Relaxed structures: amorphous Fe72Co18B10

A learned potential made each cell by melting and quenching, and DFT then relaxed it at 0 K.

A cell of the glass, with its volume free (10 B, 18 Co and 72 Fe atoms), relaxed in r2SCAN:
100
Lattice="10.3937 0 0 0 10.3937 0 0 0 10.3937" pbc="T T T"
Fe 9.821 4.347 0.219
Fe 1.059 6.342 0.2
Fe 6.135 9.43 0.434
Fe 10.384 0.224 0.642
Fe 9.449 7.241 0.687
Fe 1.944 4.128 0.8
B 1.915 0.61 0.886
Co 6.984 3.43 0.879
Fe 1.728 8.623 0.957
Co 3.75 10.063 1.223
Fe 4.391 3.847 1.312
Fe 5.5 1.431 1.448
Fe 5.812 5.826 1.499
Fe 7.412 7.929 1.627
Fe 8.022 0.413 1.718
Fe 4.468 7.881 1.861
Fe 2.942 2.031 1.962
Fe 0.568 2.388 2.016
Fe 8.14 5.367 2.034
Co 2.478 6.18 2.12
B 0.659 7.191 2.258
Fe 9.89 9.078 2.314
Fe 0.146 5.045 2.424
Fe 8.722 2.987 2.534
Co 6.037 9.544 2.817
Fe 1.6 0.133 3.009
Fe 6.323 4.133 3.185
Co 9.184 7.073 3.191
Fe 2.387 4.085 3.348
Fe 2.327 8.261 3.355
Fe 4.291 5.874 3.528
Fe 4.064 0.235 3.554
Fe 6.965 1.279 3.622
Fe 4.612 2.541 3.566
Fe 6.68 6.831 3.727
Fe 9.693 0.862 3.769
Fe 7.965 9.19 4.181
Co 0.781 6.282 4.343
Fe 0.23 3.394 4.408
Fe 8.594 4.735 4.398
Fe 4.748 8.366 4.463
Co 2.142 1.961 4.557
B 8.546 2.506 4.613
Fe 0.164 8.904 4.712
B 1.071 0.352 5.225
Co 6.387 2.796 5.235
Fe 4.053 4.12 5.164
Fe 8.857 6.969 5.398
Fe 6.485 5.209 5.511
Co 3.002 10.021 5.549
Fe 5.727 10.355 5.602
Co 4.613 6.451 5.834
Fe 2.52 7.773 5.813
Fe 8.134 0.818 5.905
Co 4.177 1.833 5.942
Co 2.275 5.486 5.91
Co 10.309 1.837 6.228
Fe 6.789 7.863 6.22
Co 0.005 4.724 6.354
Co 8.25 3.274 6.476
Fe 2.169 3.377 6.789
Fe 0.412 7.033 6.821
Fe 8.811 9.152 6.864
Fe 0.816 9.46 6.97
Fe 4.539 8.411 7.1
Fe 8.202 5.436 7.2
Fe 2.016 1.116 7.31
Fe 5.211 3.937 7.317
Fe 6.332 1.693 7.418
B 8.895 7.321 7.48
B 2.765 9.321 7.575
Fe 4.252 0.316 7.859
B 3.852 2.327 7.887
Fe 3.684 5.873 7.916
Fe 6.115 6.254 7.922
B 7.96 0.239 8.047
B 8.401 1.904 7.996
Fe 10.007 3.295 8.22
Fe 6.309 9.478 8.305
Fe 10.008 0.631 8.495
Fe 2.049 7.539 8.542
Fe 1.426 4.966 8.613
Fe 7.513 3.629 8.884
Fe 9.739 6.013 8.856
Fe 7.726 7.713 8.993
Co 10.322 8.44 9.098
Fe 3.309 3.791 9.178
Fe 1.757 10.059 9.331
Fe 5.325 2.532 9.5
Fe 3.915 8.856 9.557
Co 5.422 4.848 9.68
B 5.094 0.386 9.823
Fe 7.087 1.111 9.76
Fe 1.158 2.283 9.83
Fe 3.361 1.42 9.944
Co 5.56 7.277 9.979
Fe 8.529 9.602 10.029
Fe 7.608 5.721 10.172
Fe 9.08 2.095 10.358
Fe 3.45 6.144 10.361

A cell of the glass, with its volume free (10 B, 18 Co and 72 Fe atoms), relaxed in r2SCAN:
100
Lattice="10.3828 0 0 0 10.3828 0 0 0 10.3828" pbc="T T T"
Fe 0.422 1.859 0.061
Fe 0.954 8.359 0.273
B 1.393 0.027 0.424
Co 8.872 2.981 0.71
Co 3.093 9.224 0.787
Fe 7.369 9.2 0.876
Co 0.205 6.31 1.106
Co 2.55 6.882 1.084
Co 6.643 1.625 1.203
Fe 4.571 3.079 1.245
Fe 1.508 4.047 1.169
Co 5.255 7.465 1.261
Fe 2.554 1.528 1.466
Fe 6.811 4.408 1.651
Fe 7.877 6.646 1.76
Co 9.431 8.41 1.843
Fe 5.097 9.937 1.758
Fe 8.842 0.76 1.94
Fe 3.908 5.315 1.966
Fe 9.505 4.661 2.162
Fe 0.681 10.349 2.247
Fe 0.315 2.33 2.838
B 6.079 2.591 2.792
Fe 8.144 2.874 3.046
Fe 3.762 7.64 3.1
Fe 1.077 8.073 3.12
Fe 6.791 8.481 3.123
Fe 2.901 9.889 3.076
Fe 1.62 5.662 3.184
Fe 6.699 0.589 3.343
Fe 2.645 3.43 3.358
Fe 5.818 6.357 3.435
Fe 4.334 1.616 3.452
B 2.062 1.338 3.608
Fe 5.125 4.127 3.582
Co 9.621 6.651 3.65
Fe 8.96 9.302 3.867
Fe 7.786 5.09 4
Fe 10.247 4.129 4.449
Fe 4.979 9.487 4.41
Fe 8.578 1.178 4.643
Fe 0.649 10.374 4.606
Fe 3.6 5.624 4.738
Fe 6.48 2.73 4.878
B 7.144 9.866 5.043
B 1.96 4.339 5.131
Fe 2.539 8.352 5.168
Fe 3.111 0.436 5.276
Fe 7.47 7.587 5.309
Fe 1.809 2.341 5.555
Fe 4.116 3.304 5.638
Fe 1.257 6.186 5.602
Fe 4.94 7.425 5.568
Fe 10.244 8.038 5.622
Fe 6.079 5.191 5.832
Fe 5.43 0.91 5.898
Fe 9.093 5.843 5.968
Fe 8.315 3.587 6.083
Fe 10.055 1.748 6.273
Fe 8.827 9.669 6.409
Co 0.228 4.105 6.76
Fe 1.172 9.959 6.834
Co 6.375 9.237 6.851
Fe 7.693 1.222 7.003
B 1.482 7.89 6.967
B 2.486 0.938 7.108
Fe 3.243 6.718 7.198
Fe 3.935 9.487 7.175
Fe 6.146 2.981 7.32
Co 2.426 4.405 7.262
Fe 3.831 2.146 7.701
Co 5.745 7.118 7.736
Fe 8.246 7.24 7.706
Co 0.474 6.36 7.939
Fe 4.616 4.738 7.96
B 9.24 5.089 7.968
Fe 1.217 2.293 8.079
Fe 7.193 5.046 8.053
Co 9.824 0.616 8.31
Fe 10.295 8.658 8.308
Fe 5.725 0.764 8.367
Fe 8.985 2.972 8.425
Fe 2.388 8.284 8.799
Fe 7.682 9.381 8.815
Fe 2.42 0.389 9.149
B 4.87 2.996 9.275
Co 0.354 4.254 9.394
Fe 2.264 5.598 9.467
Fe 5.085 9.047 9.505
Co 4.135 6.96 9.577
Fe 2.827 3.152 9.694
Fe 8.07 1.151 9.791
Fe 6.779 3.238 9.761
Fe 6.783 7.04 9.895
Co 9.085 7.562 10.033
Fe 8.588 5.209 10.079
Fe 5.302 5.041 10.229
B 6.216 0.168 10.268
Co 4.387 1.14 10.264
Fe 9.733 9.973 10.366

A cell of the glass, with its volume free (10 B, 18 Co and 72 Fe atoms), relaxed in r2SCAN:
100
Lattice="10.3964 0 0 0 10.3964 0 0 0 10.3964" pbc="T T T"
Fe 6.849 1.326 0.448
Fe 1.102 2.625 0.482
Co 1.118 5.461 0.45
Fe 8.696 10.106 0.513
Fe 7.125 5.513 0.618
Fe 8.068 7.71 0.561
B 3.268 2.31 0.764
Fe 3.506 6.516 0.801
Fe 4.509 0.641 0.905
B 5.736 7.023 1.142
Fe 0.032 8.17 1.211
Fe 6.257 9.297 1.244
Fe 5.111 3.23 1.358
Co 2.265 0.67 1.453
Fe 9.353 1.934 1.568
Fe 2.301 8.642 1.624
Fe 7.572 3.444 1.778
Co 2.769 4.342 1.97
Fe 10.046 4.313 2.049
Fe 0.167 0.012 2.104
Co 5.467 5.329 2.37
Co 9.301 6.498 2.375
Co 4.595 7.819 2.565
Fe 1.41 6.366 2.744
Fe 7.763 0.655 2.773
Co 6.936 7.17 2.796
Fe 8.624 8.814 2.828
Fe 3.426 2.1 2.935
Fe 5.583 1.268 2.997
Co 0.841 2.579 2.998
Fe 3.657 9.829 3.2
B 4.227 3.968 3.405
B 2.788 7.933 3.727
Fe 6.187 3.439 3.824
Fe 3.685 5.99 3.765
Fe 0.764 8.785 3.777
Fe 7.907 5.217 3.893
Fe 6.134 9.381 3.894
Fe 8.684 2.926 3.976
Fe 9.738 0.849 4.079
Fe 1.818 0.821 4.151
Fe 0.002 4.887 4.301
Fe 2.238 3.982 4.402
Fe 9.666 7.273 4.832
Co 7.245 7.583 5.026
Co 4.413 0.429 5.084
Fe 1.74 6.757 5.136
Fe 8.292 9.721 5.052
Co 6.849 1.28 5.289
Fe 4.334 2.899 5.318
Fe 5.772 5.574 5.394
Fe 4.531 7.891 5.381
Fe 0.567 2.588 5.504
Fe 2.428 9.254 5.46
B 9.205 3.923 5.732
Fe 7.08 3.579 6.131
Fe 3.347 5.274 6.1
Fe 0.198 10.348 6.058
B 0.724 8.247 6.243
Fe 8.47 5.85 6.338
Fe 2.427 1.195 6.435
Fe 8.932 1.821 6.429
Fe 0.729 4.733 6.591
Fe 6.098 9.647 6.575
Fe 9.061 8.479 6.939
B 7.946 0.043 6.978
Co 6.708 7.49 7.235
Co 4.822 1.574 7.254
Fe 2.677 7.609 7.312
Fe 3.775 9.892 7.332
Co 2.616 3.313 7.37
Fe 4.896 3.963 7.595
Fe 4.787 6.353 7.587
Fe 9.018 3.946 7.84
Fe 0.285 6.725 7.804
Fe 1.342 9.544 7.94
Fe 0.653 1.776 7.999
Co 7.039 1.579 8.129
Fe 6.848 5.232 8.133
B 4.811 8.372 8.102
Co 9.358 0.216 8.361
Fe 2.683 5.523 8.546
Co 8.429 6.688 8.776
Fe 0.778 4.016 8.943
Fe 7.462 9.255 8.886
Fe 5.391 10.342 9.121
Fe 2.789 1.196 9.155
B 3.794 7.189 9.188
Fe 9.803 8.532 9.302
Fe 4.831 2.39 9.491
Fe 9.16 2.203 9.561
Fe 5.948 7.454 9.601
Fe 6.972 3.435 9.651
Fe 1.634 7.57 9.783
Fe 3.392 9.174 9.756
Fe 4.992 5.188 9.914
Co 3.011 3.874 10.004
B 10.026 6.667 10.118
Fe 9.193 4.709 10.189
Fe 0.779 10.351 10.16

A cell of the glass, with its volume free (10 B, 18 Co and 72 Fe atoms), relaxed in r2SCAN:
100
Lattice="10.3798 0 0 0 10.3798 0 0 0 10.3798" pbc="T T T"
Fe 8.883 5.548 0.03
Fe 2.782 8.089 0.009
Co 1.254 10.042 0.305
Fe 10.345 1.692 0.351
B 4.111 6.314 0.375
Fe 7.647 1.174 0.566
Fe 7.254 3.803 0.627
Fe 2.93 1.922 0.728
B 9.769 3.777 0.78
Fe 5.269 0.086 1.211
Fe 0.647 5.622 1.267
Fe 3.005 4.269 1.548
Fe 6.963 6.548 1.731
Fe 9.26 7.42 1.729
Fe 7.28 9.12 1.706
Fe 5.141 5.147 1.758
Fe 5.415 2.622 2.032
Fe 4.798 8.101 2.028
Fe 3.07 9.832 2.09
Fe 9.007 2.348 2.207
Fe 1.039 8.391 2.165
Fe 9.438 10.174 2.227
Fe 0.878 3.328 2.284
Fe 2.785 6.672 2.287
Fe 1.187 0.904 2.396
Fe 8.823 4.764 2.436
Co 7.173 0.963 2.963
Fe 3.151 2.268 3.169
Fe 4.988 0.372 3.596
Fe 6.633 4.601 3.638
Fe 0.044 5.973 3.631
Co 8.063 6.77 3.746
Co 2.151 4.805 3.785
Fe 5.004 6.38 3.834
Fe 6.314 8.596 3.926
B 6.019 2.395 4.107
Fe 3.652 8.507 4.104
Fe 9.526 8.482 4.084
B 8.05 9.921 4.127
Co 8.049 2.914 4.241
Co 1.052 9.76 4.224
Fe 9.593 1.049 4.258
B 1.301 1.792 4.277
Fe 4.413 3.947 4.269
Fe 10.335 3.404 4.742
B 8.688 4.966 4.699
Fe 1.565 7.338 4.733
Fe 2.92 0.503 4.765
Fe 6.894 0.856 5.423
Fe 4.599 1.901 5.644
B 5.381 5.2 5.6
Fe 2.392 3.009 5.71
Co 7.154 6.106 5.689
Fe 3.23 5.702 5.779
Fe 9.623 6.684 5.931
Fe 7.64 8.399 5.864
Fe 6.543 3.39 6.012
Co 0.922 5.095 5.989
Fe 5.048 9.687 5.985
Fe 4.965 7.32 6.063
Co 2.596 8.954 6.159
Co 8.892 10.3 6.17
Fe 0.867 0.927 6.256
Co 0.209 8.811 6.366
Fe 8.883 2.227 6.496
Co 8.752 4.468 6.809
Co 4.444 3.976 6.997
Fe 3.105 0.54 7.247
B 6.969 9.891 7.25
Fe 0.506 3.103 7.489
Fe 1.915 7.042 7.53
Co 6.22 5.376 7.604
Fe 5.465 0.964 7.724
Fe 2.407 4.53 7.892
B 10.259 7.481 7.863
Fe 6.334 7.883 7.966
Fe 8.368 6.543 8.106
Fe 3.997 8.711 8.117
Fe 8.76 8.91 8.112
Co 10.033 0.604 8.301
Fe 7.808 1.135 8.323
Fe 1.44 9.314 8.417
Fe 3.631 2.453 8.53
Co 6.519 3.193 8.529
Co 0.151 5.456 8.477
Fe 4.123 6.32 8.494
B 7.812 4.685 8.818
Co 1.629 1.494 8.95
Fe 9.11 3.14 9.198
Fe 6.531 9.876 9.471
Fe 3.645 0.058 9.719
Fe 4.395 4.212 9.883
Fe 6.289 5.831 9.86
Fe 2.241 5.864 9.948
Fe 0.162 7.546 9.904
Fe 5.448 1.902 10.081
Fe 1.287 3.674 10.053
Fe 7.802 7.772 10.095
Fe 5.292 8.035 10.185
Fe 9.247 9.702 10.299
